Relaxed point defects in GaSc7As8O32 (C2/m)

Each is one defect in a periodic cell, named by the atoms that it adds and removes. Nearby atoms may have rearranged, and its site needn't be the most stable one. Unless it was free, the lattice is the bulk crystal's, which may come from another functional.

One O vacancy (As16Ga2O63Sc14), relaxed in r2SCAN:
95
Lattice="0 11.04 0 8.1946 -5.52 6.6226 8.2344 16.5599 -6.6435" pbc="T T T"
As 7.051 13.815 -5.005
O 8.037 15.228 -4.999
O 8.037 17.892 -4.999
As 7.051 19.305 -5.005
O 8.049 20.7 -4.989
O 8.049 23.46 -4.989
O 6.142 13.819 -3.611
O 6.142 19.301 -3.611
O 10.263 22.08 -3.578
Sc 4.12 8.269 -3.306
Sc 4.12 13.811 -3.306
Sc 8.089 16.56 -3.332
Sc 8.237 22.08 -3.341
O 6.217 11.04 -3.078
O 10.308 13.939 -3.053
O 10.308 19.181 -3.053
O 6.182 16.56 -3.031
O 8.436 9.645 -1.691
O 4.305 9.657 -1.682
As 5.316 11.04 -1.684
O 4.305 12.423 -1.682
O 8.436 12.434 -1.691
O 12.528 15.177 -1.682
As 13.542 16.56 -1.679
O 12.528 17.943 -1.682
O 4.349 6.912 -1.606
O 12.605 12.421 -1.634
As 9.417 13.841 -1.649
O 4.349 15.168 -1.606
O 8.433 15.256 -1.628
As 5.336 16.56 -1.58
O 8.433 17.864 -1.628
As 9.417 19.279 -1.649
O 12.605 20.699 -1.634
As 13.625 22.08 -1.639
O 10.32 8.286 -0.263
O 6.217 11.04 -0.293
O 14.592 11.04 -0.265
O 10.32 13.794 -0.263
O 14.423 16.56 -0.275
O 2.066 2.778 -0.24
O 6.326 5.52 -0.235
O 2.066 8.262 -0.24
Sc 4.061 2.657 0.05
Ga 8.219 5.52 -0.009
Sc 4.061 8.383 0.05
Ga 0.065 11.04 -0.046
Sc 8.23 11.04 -0.027
Sc 12.337 13.8 -0.017
Sc 12.337 19.32 -0.017
O 6.096 8.302 0.214
O 10.245 11.04 0.237
O 6.096 13.778 0.214
O 14.352 13.806 0.224
O 10.114 16.56 0.22
O 14.352 19.314 0.224
O 2.016 5.52 0.269
O 1.903 11.04 0.27
As 7.018 2.778 1.588
O 8.012 4.184 1.558
As 11.05 5.52 1.613
O 8.012 6.856 1.558
O 12.066 6.903 1.617
As 7.018 8.262 1.588
O 8.022 9.658 1.615
O 12.134 9.651 1.648
As 11.128 11.04 1.64
O 8.022 12.422 1.615
O 12.134 12.429 1.648
O 12.066 15.177 1.617
O 3.788 1.372 1.689
O 3.91 4.124 1.658
As 2.919 5.52 1.66
O 3.91 6.916 1.658
O 3.788 9.668 1.689
As 2.626 0 1.846
O 6.139 2.778 3.001
O 10.199 5.52 3.034
O 6.139 8.262 3.001
O 10.229 11.04 3.035
Sc 4.118 2.739 3.285
Sc 8.199 5.52 3.282
Sc 4.118 8.301 3.285
Sc 8.207 11.04 3.284
O 6.197 0 3.565
O 10.296 2.772 3.59
O 6.206 5.52 3.561
O 10.296 8.268 3.59
O 8.39 -1.376 4.949
O 8.39 1.376 4.949
As 9.383 2.776 4.98
O 8.4 4.184 4.996
O 8.4 6.856 4.996
As 9.383 8.264 4.98
Sc 8.21 0 6.607
